Relaxed structures from a DFT study of interstitial H in amorphous In-Zn oxide (In:Zn = 5:1)

They can include metastable forms and reference structures, such as a clean host or a free molecule. Learned potentials proposed many of the starting structures, and made any amorphous part.

A periodic cell (HIn60O102Zn12, charge +1), relaxed in r2SCAN:
175
Lattice="13.2382 0 0 0 13.2382 0 0 0 13.2382" pbc="T T T"
In 9.223 4.851 0.007
In 10.069 10.276 0.01
O 3.638 11.762 0.056
O 7.452 2.032 0.18
In 11.072 1.622 0.343
In 13.123 12.145 0.255
Zn 7.24 8.271 0.363
O 2.03 8.284 0.478
O 12.365 8.482 0.525
Zn 7.9 0.012 0.568
In 5.434 1.946 0.601
O 6.001 6.759 0.553
In 2.348 10.259 0.619
In 5.484 11.087 0.858
O 10.5 6.188 0.954
In 4.002 7.538 0.962
O 5.941 13.143 1.049
O 10.266 3.362 1.119
O 11.329 11.466 1.132
O 1.5 3.308 1.285
In 3.411 4.269 1.46
In 0.658 7.106 1.485
O 9.435 0.652 1.609
In 1.94 1.305 1.576
O 2.617 6.092 1.695
O 4.229 9.617 1.66
O 7.923 4.696 1.801
O 0.814 10.981 1.83
O 12.291 0.802 1.895
O 3.841 2.196 1.98
O 10.04 9.343 2.077
In 8.427 2.626 2.238
Zn 9.702 7.401 2.196
In 12.174 9.722 2.237
O 7.794 7.907 2.26
O 7.155 11.271 2.255
O 13.068 5.434 2.355
H 12.536 1.535 2.51
In 11.157 4.624 2.564
In 6.579 6.098 2.576
O 6.546 1.933 2.896
In 10.698 12.632 2.858
O 4.87 7.367 3.034
O 4.734 4.677 3.216
In 8.249 9.806 3.249
O 1.598 0.32 3.321
In 6.198 13.018 3.258
O 12.98 8.115 3.403
O 12.504 3.132 3.564
O 10.228 6.208 3.719
O 12.184 11.318 3.724
O 9.74 3.439 3.791
In 4.562 9.353 3.784
In 4.699 2.695 3.869
In 1.109 11.501 3.875
In 0.783 4.547 3.997
O 2.475 9.786 4.032
O 4.909 11.386 4.239
O 9.571 11.073 4.349
O 10.151 0.559 4.46
O 4.636 0.734 4.526
In 4.027 6.185 4.585
O 2.306 3.196 4.704
O 1.947 6.37 4.663
Zn 11.715 7.021 4.706
O 6.736 9.401 4.657
O 6.93 5.897 4.798
In 11.185 2.268 4.905
In 1.22 8.419 4.893
In 8.918 4.993 4.962
In 1.432 1.248 5.239
O 7.189 12.998 5.153
In 11.332 10.331 5.441
Zn 3.705 12.445 5.394
O 12.848 5.601 5.577
O 4.504 8.03 5.619
Zn 6.635 7.705 5.661
O 0.189 10.093 5.67
O 1.842 12.345 5.671
O 12.711 1.105 5.789
O 10.829 8.377 5.753
In 9.187 12.573 5.816
O 7.947 3.327 5.938
In 6.27 11.086 5.91
O 5.089 3.063 5.96
In 5.868 1.084 6.277
Zn 6.42 4.459 6.286
O 3.686 5.478 6.679
O 9.939 5.464 6.695
In 1.547 5.994 6.837
In 3.17 3.413 6.867
O 2.77 1.402 6.953
O 10.954 2.821 6.972
O 1.575 8.052 7.045
O 4.952 12.499 6.978
O 7.849 7.89 7.091
O 8.018 11.29 7.137
O 11.21 11.696 7.075
O 1.09 4.037 7.346
In 11.866 4.719 7.254
In 0.807 11.249 7.255
In 9.883 7.432 7.427
In 3.634 8.782 7.401
O 9.519 0.622 7.495
In 11.749 0.696 7.636
In 8.838 2.647 7.63
O 5.483 9.873 7.552
O 6.899 1.339 8.032
O 6.512 5.109 8.046
O 11.887 6.778 8.152
O 2.643 10.609 8.178
O 0.356 13.04 8.189
In 7.538 9.527 8.295
O 9.759 9.192 8.728
In 8.01 12.832 8.697
In 2.225 0.607 8.765
In 4.663 5.656 8.769
In 0.164 7.941 8.922
O 13.11 10.087 8.877
In 4.659 11.427 8.872
O 4.077 7.617 9.016
O 3.482 3.918 9.088
In 11.124 10.74 9.052
O 12.251 4.256 9.347
O 1.406 6.205 9.297
In 1.213 4.1 9.485
O 9.363 6.576 9.537
O 8.934 3.449 9.556
O 6.665 11.443 9.592
O 4.148 0.125 9.747
Zn 5.776 1.217 9.668
O 11.511 1.157 9.743
In 7.726 5.342 9.732
O 9.529 11.816 9.762
Zn 11.24 5.914 9.976
O 1.487 2.084 10.069
O 7.201 8.828 10.237
In 1.856 10.439 10.32
O 5.881 6.163 10.519
O 3.987 10.232 10.539
O 1.622 12.584 10.462
O 7.74 0.618 10.57
O 5.831 2.898 10.553
In 10.947 3.124 10.57
In 5.115 8.337 10.74
In 9.71 8.339 10.679
O 1.099 8.522 10.725
In 0.035 0.892 11.024
O 11.685 7.557 10.968
In 3.884 3.306 11.189
In 9.871 13.219 11.179
O 11.056 10.123 11.338
In 7.462 10.644 11.341
In 7.758 2.564 11.369
In 1.981 6.742 11.426
O 2.116 4.485 11.506
O 10.744 4.93 11.705
O 7.731 4.684 11.844
In 3.141 13.061 11.815
O 9.781 1.944 11.913
Zn 12.766 9.17 11.921
O 3.881 7.251 12.05
O 12.532 2.623 12.177
Zn 5.915 5.456 12.347
O 0.854 10.69 12.288
O 11.76 13.196 12.251
O 3.914 1.596 12.392
O 8.794 8.805 12.509
O 8.688 11.865 12.588
O 0.345 6.112 12.75
Zn 11.662 6.656 12.717
O 6.168 9.718 12.696
In 0.536 4.077 12.904
O 1.306 0.408 13.047
O 4.77 4.04 13.11

A periodic cell (HIn60O102Zn12, charge +1), relaxed in HSE06:
175
Lattice="13.2382 0 0 0 13.2382 0 0 0 13.2382" pbc="T T T"
In 10.045 10.31 0.002
O 3.641 11.735 0.02
O 7.425 2.021 0.163
In 13.129 12.134 0.225
In 11.077 1.637 0.335
Zn 7.221 8.29 0.369
In 5.41 1.922 0.55
Zn 7.891 0.012 0.578
O 5.982 6.765 0.554
O 2.04 8.303 0.572
O 12.408 8.445 0.552
In 2.35 10.267 0.644
In 5.466 11.108 0.895
O 10.485 6.175 0.952
In 3.997 7.544 0.963
O 10.262 3.366 1.122
O 11.34 11.473 1.117
O 5.925 13.15 1.08
O 1.532 3.299 1.265
In 3.433 4.256 1.478
In 0.68 7.079 1.507
O 9.444 0.657 1.594
In 1.939 1.311 1.612
O 2.646 6.074 1.679
O 4.232 9.631 1.687
O 7.9 4.697 1.772
O 0.813 11.002 1.824
O 12.271 0.851 1.906
O 3.87 2.189 1.982
O 10.037 9.358 2.04
In 8.433 2.64 2.224
Zn 9.709 7.408 2.193
In 12.18 9.719 2.215
O 7.801 7.92 2.254
O 7.164 11.294 2.263
O 13.064 5.444 2.403
H 12.488 1.591 2.517
In 11.148 4.63 2.569
In 6.591 6.115 2.574
In 10.726 12.653 2.843
O 6.612 1.909 2.935
O 4.877 7.363 3.039
O 4.732 4.662 3.237
In 8.251 9.823 3.239
O 1.59 0.324 3.338
In 6.226 13.011 3.279
O 12.97 8.135 3.421
O 12.459 3.147 3.579
O 10.231 6.21 3.716
O 12.185 11.307 3.702
In 4.806 2.679 3.845
O 9.717 3.452 3.789
In 4.554 9.351 3.795
In 1.103 11.5 3.871
In 0.74 4.54 4.043
O 2.47 9.794 4.043
O 9.576 11.062 4.344
O 4.924 11.372 4.253
O 10.168 0.539 4.458
O 4.668 0.731 4.517
In 4.015 6.191 4.57
O 2.229 3.191 4.734
O 1.944 6.382 4.66
Zn 11.701 7.031 4.724
O 6.75 9.408 4.651
O 6.955 5.9 4.785
In 11.151 2.271 4.913
In 1.216 8.429 4.888
In 8.928 5.003 4.976
O 7.2 12.979 5.173
In 1.406 1.238 5.255
In 11.343 10.332 5.417
Zn 3.71 12.445 5.383
O 12.852 5.614 5.613
Zn 6.664 7.709 5.645
O 4.494 8.034 5.611
O 0.193 10.102 5.668
O 1.842 12.342 5.657
O 12.693 1.142 5.812
O 10.843 8.398 5.786
In 9.201 12.553 5.815
In 6.278 11.076 5.918
O 5.098 3.032 5.95
O 7.975 3.358 5.971
In 5.866 1.053 6.287
Zn 6.423 4.443 6.298
O 3.697 5.451 6.644
O 9.954 5.529 6.677
In 3.164 3.396 6.826
In 1.572 5.989 6.814
O 2.744 1.399 6.961
O 10.933 2.863 6.955
O 1.578 8.036 7.037
O 11.176 11.692 7.032
O 4.95 12.483 6.977
O 7.856 7.92 7.098
In 0.832 11.238 7.247
O 8.014 11.284 7.154
O 1.121 4.057 7.348
In 11.838 4.753 7.266
In 9.877 7.468 7.447
In 3.639 8.78 7.392
O 9.532 0.629 7.471
In 11.75 0.698 7.636
In 8.843 2.633 7.641
O 5.476 9.877 7.556
O 6.905 1.304 8.027
O 6.524 5.127 8.049
O 11.867 6.811 8.188
O 2.638 10.587 8.178
O 0.356 13.017 8.17
In 7.513 9.524 8.318
In 4.666 5.621 8.749
In 8.045 12.821 8.698
In 2.213 0.598 8.768
O 9.728 9.211 8.775
O 13.088 10.074 8.843
In 0.188 7.945 8.891
In 4.675 11.418 8.877
O 4.067 7.571 8.965
In 11.125 10.738 8.993
O 3.493 3.903 9.073
O 12.248 4.271 9.335
O 1.389 6.2 9.314
O 8.931 3.46 9.548
In 1.217 4.094 9.459
O 9.343 6.605 9.573
O 6.69 11.455 9.616
O 4.13 0.098 9.738
Zn 5.782 1.181 9.666
O 11.541 1.206 9.717
In 7.719 5.359 9.742
O 9.633 11.895 9.72
O 1.464 2.078 10.045
Zn 11.233 5.924 9.991
O 7.076 8.825 10.229
In 1.866 10.435 10.328
O 7.779 0.629 10.55
O 5.843 6.114 10.523
O 3.98 10.203 10.503
O 1.601 12.584 10.473
O 5.833 2.855 10.564
In 10.947 3.132 10.556
In 5.054 8.29 10.693
In 9.771 8.354 10.708
O 1.095 8.524 10.703
In 0.015 0.908 11.004
O 11.689 7.538 11.022
In 3.899 3.308 11.17
In 9.854 13.219 11.205
In 7.764 2.562 11.358
In 1.957 6.724 11.396
O 11.059 10.112 11.374
In 7.408 10.594 11.367
O 2.125 4.466 11.469
O 10.741 4.911 11.703
O 7.741 4.675 11.84
In 3.104 13.062 11.828
O 9.793 1.949 11.905
Zn 12.771 9.153 11.94
O 3.825 7.286 12.042
O 12.542 2.626 12.178
O 11.768 13.21 12.241
O 0.873 10.676 12.293
O 3.906 1.587 12.352
Zn 5.928 5.435 12.367
O 8.749 8.87 12.457
O 8.665 11.867 12.562
Zn 11.694 6.618 12.748
O 0.381 6.076 12.769
O 6.159 9.751 12.764
In 0.588 4.043 12.875
O 1.315 0.401 13.091
O 4.756 4.021 13.103
In 9.228 4.84 13.237

A periodic cell (HIn60O102Zn12, charge +1), relaxed in r2SCAN:
175
Lattice="13.2382 0 0 0 13.2382 0 0 0 13.2382" pbc="T T T"
In 9.31 4.844 0.009
In 10.016 10.216 0.031
O 7.417 1.987 0.208
In 11.148 1.601 0.297
In 13.121 12.213 0.269
Zn 7.306 8.223 0.378
O 2.083 8.281 0.388
O 12.417 8.453 0.537
O 6.035 6.743 0.57
In 2.336 10.269 0.623
Zn 7.887 13.195 0.643
In 5.38 1.942 0.703
In 5.499 11.042 0.854
O 10.618 6.137 1.009
In 4.048 7.541 0.956
O 10.349 3.341 1.108
O 11.327 11.396 1.087
O 5.886 13.111 1.065
O 1.261 3.46 1.205
In 3.321 4.27 1.416
In 0.717 7.155 1.47
O 9.474 0.662 1.572
O 12.464 0.682 1.655
In 1.416 1.421 1.721
O 2.629 6.127 1.698
O 4.219 9.608 1.673
O 7.976 4.693 1.794
O 3.602 2.226 1.928
H 0.458 4.61 1.922
O 0.815 10.965 1.854
O 10.058 9.305 2.121
In 8.403 2.603 2.192
Zn 9.721 7.367 2.185
In 12.175 9.717 2.246
O 7.821 7.869 2.304
O 7.179 11.276 2.251
O 13.231 5.366 2.405
In 11.157 4.587 2.603
In 6.588 6.068 2.582
In 10.921 12.757 2.737
O 6.426 1.959 2.817
O 4.884 7.357 3.036
O 4.684 4.664 3.199
In 6.099 13.01 3.236
In 8.259 9.793 3.265
O 1.571 0.306 3.415
O 13.006 8.056 3.377
O 10.273 6.176 3.734
O 12.165 11.314 3.729
In 4.515 2.674 3.832
O 12.49 3.332 3.77
O 9.709 3.388 3.766
In 4.543 9.334 3.798
In 1.094 11.476 3.918
O 2.455 9.753 4.055
O 4.876 11.375 4.232
O 10.206 0.526 4.377
In 0.777 4.597 4.371
O 4.561 0.725 4.513
O 9.531 10.99 4.461
In 4.045 6.179 4.589
O 6.711 9.395 4.647
O 2.315 3.158 4.732
O 6.933 5.889 4.795
O 1.97 6.369 4.756
Zn 11.676 7.073 4.759
In 11.168 2.249 4.917
In 8.918 4.966 4.949
In 1.193 8.404 4.943
O 7.123 13.034 5.094
In 1.431 1.2 5.317
Zn 3.669 12.414 5.404
In 11.3 10.365 5.487
O 4.5 8.026 5.635
O 12.845 5.762 5.713
Zn 6.623 7.709 5.672
O 0.159 10.085 5.681
O 1.813 12.304 5.746
In 9.093 12.621 5.676
O 12.695 1.084 5.802
O 10.797 8.404 5.794
O 5.08 3.062 5.906
O 7.949 3.302 5.906
In 6.254 11.078 5.895
Zn 6.42 4.438 6.245
In 5.82 1.095 6.255
O 3.744 5.476 6.696
O 9.91 5.475 6.688
In 3.204 3.413 6.866
O 4.949 12.496 6.949
O 2.802 1.4 6.968
O 10.942 2.844 6.964
In 1.653 6.077 7.019
O 7.819 7.902 7.118
O 1.591 8.126 7.091
O 8.017 11.317 7.09
O 11.43 11.658 7.196
O 1.138 4.07 7.277
In 11.829 4.754 7.28
In 0.713 11.249 7.325
O 9.521 0.591 7.376
In 3.639 8.817 7.429
In 9.85 7.431 7.45
O 5.487 9.88 7.548
In 11.736 0.642 7.617
In 8.834 2.633 7.603
O 6.913 1.346 7.988
O 6.572 5.071 8.015
O 11.839 6.783 8.205
O 2.624 10.652 8.214
In 7.559 9.568 8.293
O 0.377 13.092 8.3
In 8.028 12.851 8.641
In 4.741 5.641 8.744
O 9.758 9.185 8.739
In 2.309 0.586 8.787
In 4.651 11.446 8.857
O 4.116 7.584 8.997
In 0.089 7.937 9.038
O 13.121 10.076 8.983
O 3.513 3.92 9.068
In 11.123 10.714 9.142
O 12.282 4.236 9.337
O 1.392 6.2 9.275
In 1.246 4.068 9.429
O 8.96 3.409 9.54
O 6.667 11.46 9.519
O 9.354 6.539 9.56
O 4.206 0.143 9.712
O 11.413 1.129 9.671
Zn 5.807 1.252 9.667
In 7.748 5.256 9.737
O 9.486 11.806 9.755
O 1.482 2.069 10.046
Zn 11.232 5.898 10.004
O 7.302 8.881 10.277
O 5.931 3.008 10.444
In 1.925 10.431 10.365
In 10.933 3.086 10.518
O 5.947 6.157 10.513
O 4.067 10.153 10.486
O 1.704 12.575 10.499
O 7.721 0.605 10.553
In 5.18 8.298 10.715
In 9.654 8.311 10.694
In 13.234 0.769 10.821
O 1.142 8.513 10.771
O 11.713 7.567 10.954
In 3.985 3.344 11.161
In 9.844 13.198 11.185
O 10.998 10.09 11.349
In 7.396 10.76 11.297
In 7.752 2.531 11.426
O 2.173 4.501 11.443
In 2.032 6.763 11.475
O 10.841 4.893 11.717
O 9.783 1.929 11.917
O 7.788 4.661 11.878
Zn 12.763 9.215 11.937
In 3.112 13.148 11.935
O 12.53 2.518 12.023
O 3.963 7.202 12.046
O 11.778 13.113 12.112
O 4.168 1.583 12.244
O 0.836 10.712 12.301
Zn 5.959 5.452 12.36
In 0.481 4.031 12.61
O 8.666 11.834 12.601
Zn 11.704 6.705 12.728
O 8.965 8.523 12.653
O 6.284 9.703 12.718
O 0.38 6.08 12.769
O 1.375 0.458 13.092
O 4.757 4.06 13.115
O 3.699 11.628 13.144

A periodic cell (HIn60O102Zn12, charge +1), relaxed in HSE06:
175
Lattice="13.2382 0 0 0 13.2382 0 0 0 13.2382" pbc="T T T"
In 9.303 4.814 0.005
In 10.027 10.295 0.006
O 7.4 1.985 0.186
In 13.125 12.218 0.241
In 11.154 1.624 0.282
O 2.083 8.294 0.446
Zn 7.255 8.26 0.399
O 6.011 6.744 0.572
O 12.444 8.423 0.565
In 2.323 10.272 0.637
Zn 7.883 13.21 0.628
In 5.37 1.926 0.683
In 5.46 11.064 0.89
O 10.569 6.133 1.005
In 4.035 7.549 0.95
O 10.348 3.345 1.119
O 11.347 11.415 1.082
O 5.88 13.114 1.085
O 1.293 3.44 1.221
In 3.345 4.262 1.444
In 0.734 7.137 1.486
O 9.479 0.673 1.563
O 12.462 0.703 1.63
In 1.433 1.411 1.734
O 2.645 6.113 1.685
O 4.206 9.613 1.697
O 7.949 4.687 1.77
O 0.807 10.981 1.848
O 3.632 2.225 1.942
H 0.459 4.603 1.936
O 10.05 9.327 2.073
In 8.394 2.611 2.185
Zn 9.728 7.382 2.205
In 12.176 9.713 2.23
O 7.825 7.884 2.285
O 7.167 11.283 2.258
O 13.231 5.351 2.408
In 11.137 4.589 2.615
In 6.596 6.082 2.579
In 10.964 12.797 2.718
O 6.449 1.947 2.816
O 4.889 7.351 3.04
O 4.677 4.653 3.225
In 6.114 13.007 3.247
In 8.258 9.815 3.254
O 1.533 0.314 3.427
O 13.005 8.06 3.384
O 10.279 6.179 3.736
O 12.158 11.304 3.711
In 4.565 2.661 3.831
O 9.677 3.396 3.767
O 12.438 3.369 3.808
In 4.535 9.332 3.805
In 1.09 11.468 3.909
O 2.448 9.751 4.057
O 4.886 11.363 4.247
O 10.242 0.504 4.38
In 0.757 4.582 4.398
O 4.588 0.718 4.51
O 9.518 10.952 4.501
In 4.036 6.185 4.577
O 6.715 9.399 4.634
O 2.281 3.144 4.743
O 6.959 5.891 4.78
O 1.965 6.362 4.752
Zn 11.665 7.061 4.799
In 11.134 2.259 4.94
In 1.192 8.402 4.931
In 8.926 4.972 4.972
O 7.135 13.022 5.095
In 1.411 1.192 5.332
Zn 3.68 12.414 5.413
In 11.318 10.37 5.475
O 4.483 8.032 5.629
Zn 6.655 7.711 5.654
O 0.175 10.087 5.67
O 1.814 12.302 5.72
In 9.097 12.61 5.67
O 12.686 1.143 5.841
O 12.863 5.759 5.752
O 10.843 8.424 5.839
O 5.096 3.025 5.913
In 6.263 11.066 5.897
O 7.978 3.336 5.951
In 5.83 1.061 6.265
Zn 6.423 4.424 6.263
O 3.764 5.444 6.662
O 9.94 5.57 6.656
In 3.212 3.385 6.847
O 10.903 2.907 6.945
O 2.787 1.385 6.972
In 1.698 6.054 6.998
O 4.962 12.478 6.957
O 7.84 7.948 7.107
O 1.59 8.097 7.08
O 8.002 11.317 7.105
O 11.446 11.645 7.176
O 9.542 0.589 7.347
O 1.182 4.068 7.276
In 11.795 4.794 7.296
In 0.743 11.241 7.305
In 3.644 8.822 7.421
In 9.851 7.485 7.474
In 11.745 0.608 7.621
In 8.838 2.605 7.624
O 5.482 9.888 7.555
O 6.934 1.303 7.979
O 6.579 5.107 8.018
O 2.629 10.631 8.2
O 11.832 6.834 8.253
In 7.525 9.565 8.319
O 0.398 13.063 8.277
In 4.737 5.607 8.733
In 8.061 12.822 8.651
In 2.311 0.573 8.792
O 9.722 9.218 8.798
O 4.093 7.542 8.946
In 0.171 7.95 8.939
In 4.69 11.429 8.883
O 13.134 10.067 8.951
O 3.524 3.898 9.054
In 11.153 10.706 9.122
O 12.283 4.268 9.327
O 1.402 6.186 9.259
In 1.249 4.055 9.404
O 8.957 3.435 9.533
O 11.472 1.202 9.635
O 9.343 6.569 9.589
O 6.726 11.43 9.586
O 4.207 0.114 9.698
Zn 5.83 1.214 9.665
In 7.74 5.288 9.744
O 9.632 11.918 9.69
O 1.474 2.063 10.022
Zn 11.244 5.921 10.026
O 7.135 8.816 10.241
In 1.911 10.432 10.36
O 7.765 0.636 10.518
O 5.92 2.961 10.458
In 10.939 3.105 10.505
O 5.891 6.09 10.518
O 4.03 10.134 10.462
O 1.691 12.581 10.512
In 5.099 8.253 10.673
In 9.723 8.319 10.716
O 1.129 8.498 10.734
In 13.222 0.797 10.805
O 11.68 7.548 11.053
In 3.991 3.33 11.152
In 9.82 13.209 11.207
In 7.758 2.542 11.407
O 2.176 4.478 11.409
In 2.003 6.736 11.434
O 11.03 10.096 11.355
In 7.381 10.597 11.366
O 10.817 4.876 11.715
O 9.796 1.943 11.906
O 7.789 4.661 11.872
Zn 12.773 9.179 11.945
In 3.088 13.139 11.95
O 12.545 2.539 12.029
O 3.902 7.216 12.036
O 11.781 13.137 12.096
O 4.133 1.575 12.244
O 0.842 10.698 12.299
Zn 5.958 5.429 12.378
O 8.788 8.802 12.512
In 0.547 3.997 12.623
O 8.641 11.849 12.562
O 0.409 6.042 12.776
Zn 11.73 6.641 12.773
O 6.186 9.706 12.777
O 1.382 0.449 13.125
O 4.739 4.038 13.116
O 3.674 11.633 13.163

A periodic cell (HIn60O102Zn12, charge +1), relaxed in r2SCAN:
175
Lattice="13.2382 0 0 0 13.2382 0 0 0 13.2382" pbc="T T T"
In 9.227 4.814 0.023
In 10.037 10.261 0.034
O 3.655 11.711 0.053
O 7.476 2.02 0.177
In 11.189 1.649 0.349
In 13.11 12.186 0.269
Zn 7.201 8.26 0.394
O 12.315 8.523 0.532
Zn 7.957 0.017 0.586
In 5.454 1.87 0.614
O 5.965 6.722 0.58
O 2.047 8.265 0.648
In 2.336 10.255 0.655
In 5.489 11.045 0.877
O 10.437 6.223 0.962
In 3.961 7.481 1.02
O 5.99 13.089 1.018
O 11.313 11.437 1.123
O 10.33 3.373 1.151
In 3.501 4.197 1.339
O 1.46 3.309 1.437
In 0.541 7.146 1.41
O 9.505 0.689 1.602
In 1.642 1.251 1.646
O 12.52 0.701 1.694
O 4.24 9.582 1.679
O 7.945 4.677 1.83
O 2.494 5.908 1.793
O 3.772 2.13 1.882
O 13.005 5.276 1.881
O 0.798 10.969 1.861
O 10.014 9.344 2.144
In 8.446 2.601 2.239
Zn 9.616 7.428 2.171
O 7.725 7.914 2.295
In 12.137 9.749 2.266
O 7.136 11.242 2.295
In 11.113 4.724 2.59
In 6.564 6.062 2.595
O 6.512 1.915 2.844
In 10.961 12.814 2.78
O 4.807 7.316 3.037
O 4.73 4.64 3.167
In 6.155 13.005 3.232
In 8.25 9.817 3.311
O 1.673 0.242 3.394
In 1.162 4.489 3.35
O 12.914 8.032 3.381
O 10.166 6.261 3.742
In 4.569 2.644 3.821
O 9.776 3.441 3.794
In 4.551 9.318 3.798
O 12.177 11.335 3.753
In 1.113 11.448 3.918
O 2.452 9.712 4.04
O 12.516 3.873 4.105
O 4.888 11.353 4.239
O 10.267 0.618 4.416
O 4.604 0.699 4.507
O 9.539 11.057 4.464
O 2.39 3.133 4.555
In 3.987 6.133 4.576
O 1.859 6.242 4.607
Zn 11.558 7.188 4.721
O 6.705 9.37 4.678
O 6.909 5.885 4.806
In 11.271 2.364 4.915
In 1.172 8.356 4.876
In 8.9 4.983 4.977
H 12.685 5.046 5.111
O 7.144 13.033 5.114
In 1.485 1.22 5.264
Zn 3.684 12.399 5.387
In 11.299 10.408 5.505
O 4.466 7.983 5.622
Zn 6.602 7.684 5.699
O 0.163 10.041 5.662
O 1.829 12.3 5.722
In 9.123 12.687 5.692
O 12.75 1.163 5.762
O 12.686 5.822 5.77
O 10.747 8.466 5.845
O 5.072 3.054 5.916
O 7.951 3.317 5.931
In 6.267 11.079 5.902
In 5.814 1.083 6.268
Zn 6.404 4.428 6.272
O 3.675 5.463 6.65
O 9.862 5.492 6.736
In 1.532 5.925 6.794
O 2.833 1.398 6.936
In 3.189 3.408 6.883
O 10.954 2.849 6.99
O 1.555 7.98 7.011
O 4.946 12.482 6.957
O 7.795 7.902 7.141
O 8.025 11.325 7.099
O 11.462 11.69 7.193
O 1.1 3.993 7.342
In 0.721 11.247 7.28
O 9.559 0.606 7.418
In 11.739 4.761 7.398
In 3.605 8.773 7.399
In 9.825 7.459 7.488
O 5.465 9.861 7.542
In 11.789 0.703 7.633
In 8.836 2.623 7.625
O 6.921 1.33 7.99
O 6.496 5.12 8.021
O 11.825 6.811 8.243
O 2.614 10.576 8.173
O 0.421 13.103 8.178
In 7.527 9.577 8.303
In 8.04 12.837 8.659
In 2.288 0.587 8.761
In 4.666 5.683 8.765
O 9.725 9.226 8.761
In 4.644 11.413 8.85
In 0.187 7.928 8.906
O 13.135 10.063 8.93
O 4.047 7.625 9.039
O 3.484 3.948 9.083
In 11.145 10.719 9.138
O 1.413 6.177 9.276
O 12.268 4.293 9.409
O 8.958 3.44 9.547
In 1.216 4.079 9.509
O 9.32 6.57 9.564
O 6.675 11.445 9.551
O 4.193 0.115 9.699
Zn 5.81 1.221 9.669
O 11.564 1.215 9.723
In 7.707 5.297 9.719
O 9.562 11.877 9.733
O 1.572 2.078 10.069
Zn 11.211 5.958 10.054
O 7.239 8.864 10.268
In 1.86 10.421 10.335
O 5.89 2.968 10.445
O 7.744 0.619 10.547
O 5.887 6.196 10.52
O 4.006 10.224 10.533
O 1.671 12.561 10.456
In 10.972 3.126 10.599
In 9.596 8.35 10.703
O 1.097 8.499 10.733
In 5.115 8.343 10.773
In 0.093 0.913 11.019
O 11.588 7.616 11.019
In 3.913 3.278 11.14
In 9.896 13.226 11.192
In 7.411 10.708 11.341
In 7.765 2.555 11.37
In 2.004 6.699 11.357
O 11.015 10.163 11.351
O 2.121 4.449 11.581
O 10.753 4.927 11.741
O 7.746 4.679 11.845
In 3.164 13.047 11.839
O 9.812 1.949 11.938
Zn 12.731 9.188 11.902
O 3.849 7.269 12.093
O 4.13 1.527 12.239
O 12.604 2.671 12.197
O 11.8 13.191 12.172
Zn 5.948 5.463 12.335
O 0.851 10.674 12.319
O 0.332 6.212 12.627
O 8.806 8.738 12.602
O 8.681 11.863 12.583
Zn 11.603 6.691 12.729
O 6.161 9.699 12.682
O 1.372 0.423 12.99
O 4.83 4.003 13.032
In 0.461 4.202 13.048
